Relaxed structures: Hf10Ga6C

Films of Hf10Ga6C were cut with (11-20) or (10-11) faces. Each has the bulk's composition, and bare surfaces. Indices refer to the conventional cell of the ordered crystal (P-31m). The in-plane lattice was held at the bulk's, and all atoms relaxed.

Hf10Ga6C (P-31m), relaxed in PBEsol:
{"group": "P-31m", "cell": {"a": 7.932, "c": 5.61}, "sites": [["C", "1a", 0, 0, 0], ["Ga", "6k", 0, 0.3972, 0.7468], ["Hf", "2c", "1/3", "2/3", 0], ["Hf", "2d", "1/3", "2/3", 0.5], ["Hf", "6k", 0, 0.2337, 0.2406]]}

The (11-20) surface of Hf10Ga6C (P-31m), 7.9 Å film, relaxed in r2SCAN:
34
Lattice="5.6837 0 0 0 13.8017 0 0 0 20.6748" pbc="T T F"
Ga 3.963 4.166 6.844
Hf 4.105 6.901 6.835
Ga 3.963 9.635 6.844
Ga 4.599 0 7.487
Hf 1.28 5.31 7.452
Hf 1.28 8.492 7.452
Hf 2.866 2.015 8.336
Hf 5.631 2.56 8.293
Hf 5.631 11.242 8.293
Hf 2.866 11.787 8.336
C 5.666 6.901 8.411
Ga 1.063 0 8.993
Hf 4.368 5.276 9.426
Hf 4.368 8.526 9.426
Ga 1.588 4.139 9.926
Ga 1.588 9.663 9.926
Hf 1.524 6.901 10.164
Hf 4.159 0 10.511
Ga 4.096 2.762 10.749
Ga 4.096 11.04 10.749
Hf 1.315 1.625 11.249
Hf 1.315 12.177 11.249
Ga 4.62 6.901 11.681
C 0.017 0 12.264
Hf 2.818 4.886 12.339
Hf 2.818 8.916 12.339
Hf 0.053 4.341 12.382
Hf 0.053 9.461 12.382
Hf 4.403 1.591 13.222
Ga 1.085 6.901 13.188
Hf 4.403 12.211 13.222
Hf 1.578 0 13.839
Ga 1.721 2.735 13.831
Ga 1.721 11.067 13.831

The (11-20) surface of Hf10Ga6C (P-31m), 7.9 Å film, relaxed in PBEsol:
34
Lattice="5.6099 0 0 0 13.7394 0 0 0 20.6748" pbc="T T F"
Ga 3.894 4.148 6.853
Hf 4.059 6.87 6.873
Ga 3.894 9.592 6.853
Ga 4.548 0 7.469
Hf 1.251 5.291 7.469
Hf 1.251 8.448 7.469
Hf 2.816 1.999 8.335
Hf 5.557 2.557 8.319
Hf 5.557 11.183 8.319
Hf 2.816 11.74 8.335
C 5.603 6.87 8.453
Ga 1.033 0 9.014
Hf 4.328 5.246 9.437
Hf 4.328 8.493 9.437
Ga 1.587 4.125 9.929
Ga 1.587 9.614 9.929
Hf 1.535 6.87 10.167
Hf 4.075 0 10.508
Ga 4.023 2.744 10.746
Ga 4.023 10.995 10.746
Hf 1.282 1.623 11.238
Hf 1.282 12.116 11.238
Ga 4.577 6.87 11.661
C 0.007 0 12.222
Hf 2.794 4.87 12.34
Hf 2.794 8.869 12.34
Hf 0.053 4.313 12.356
Hf 0.053 9.427 12.356
Hf 4.359 1.579 13.206
Ga 1.062 6.87 13.206
Hf 4.359 12.161 13.206
Hf 1.551 0 13.802
Ga 1.715 2.722 13.822
Ga 1.715 11.017 13.822

The (10-11) surface of Hf10Ga6C (P-31m), 8.7 Å film, relaxed in r2SCAN:
34
Lattice="7.9684 0 0 -3.9842 8.94 0 0 0 21.4669" pbc="T T F"
Hf 0.776 3.966 6.763
Hf 4.112 5.162 7.159
Ga 3.159 2.55 7.306
Ga -2.337 7.864 7.273
Ga 1.609 6.401 7.667
Hf 6.038 2.842 7.771
Hf 0.223 8.758 7.773
Hf 0.922 1.475 8.627
Hf -0.979 5.73 8.614
C -0.013 3.6 8.693
Hf 3.763 7.232 9.103
Ga 6.343 0.679 9.406
Hf 1.922 4.397 9.63
Ga 4.764 4.559 9.777
Ga -1.604 8.29 9.922
Hf 3.854 1.812 9.953
Hf 0.925 7.482 10.697
Hf -0.925 3.246 10.77
Ga 1.604 2.439 11.545
Hf -3.854 8.917 11.514
Ga 3.204 6.17 11.69
Hf -1.922 6.331 11.837
Ga 5.609 1.11 12.06
Hf 4.205 3.497 12.364
Hf 3.062 0.313 12.84
C 0.013 7.129 12.774
Hf 0.979 4.999 12.853
Hf -0.223 1.971 13.694
Hf 1.93 7.887 13.696
Ga -1.609 4.328 13.8
Ga 2.337 2.865 14.194
Ga -3.159 8.179 14.161
Hf 3.857 5.567 14.308
Hf -0.776 6.763 14.704

The (10-11) surface of Hf10Ga6C (P-31m), 8.7 Å film, relaxed in PBEsol:
34
Lattice="7.9324 0 0 -3.9662 8.8693 0 0 0 21.4669" pbc="T T F"
Hf 0.774 3.951 6.802
Hf 4.089 5.142 7.195
Ga 3.139 2.534 7.335
Ga -2.329 7.829 7.279
Ga 1.602 6.37 7.71
Hf 5.997 2.839 7.798
Hf 0.229 8.715 7.806
Hf -0.968 5.692 8.644
Hf 0.91 1.482 8.66
C -0.029 3.576 8.723
Hf 3.764 7.182 9.13
Ga 6.316 0.685 9.429
Hf 1.905 4.366 9.638
Ga 4.739 4.54 9.795
Ga -1.596 8.234 9.932
Hf 3.835 1.808 9.957
Hf 0.921 7.414 10.677
Hf -0.921 3.23 10.79
Ga 1.596 2.409 11.535
Hf -3.835 8.836 11.51
Ga 3.194 6.104 11.672
Hf -1.905 6.278 11.829
Ga 5.582 1.09 12.037
Hf 4.168 3.462 12.337
C 0.029 7.068 12.744
Hf 3.057 0.293 12.807
Hf 0.968 4.952 12.823
Hf -0.229 1.929 13.661
Hf 1.935 7.805 13.669
Ga -1.602 4.274 13.757
Ga -3.139 8.11 14.131
Ga 2.329 2.815 14.188
Hf 3.843 5.502 14.272
Hf -0.774 6.693 14.665
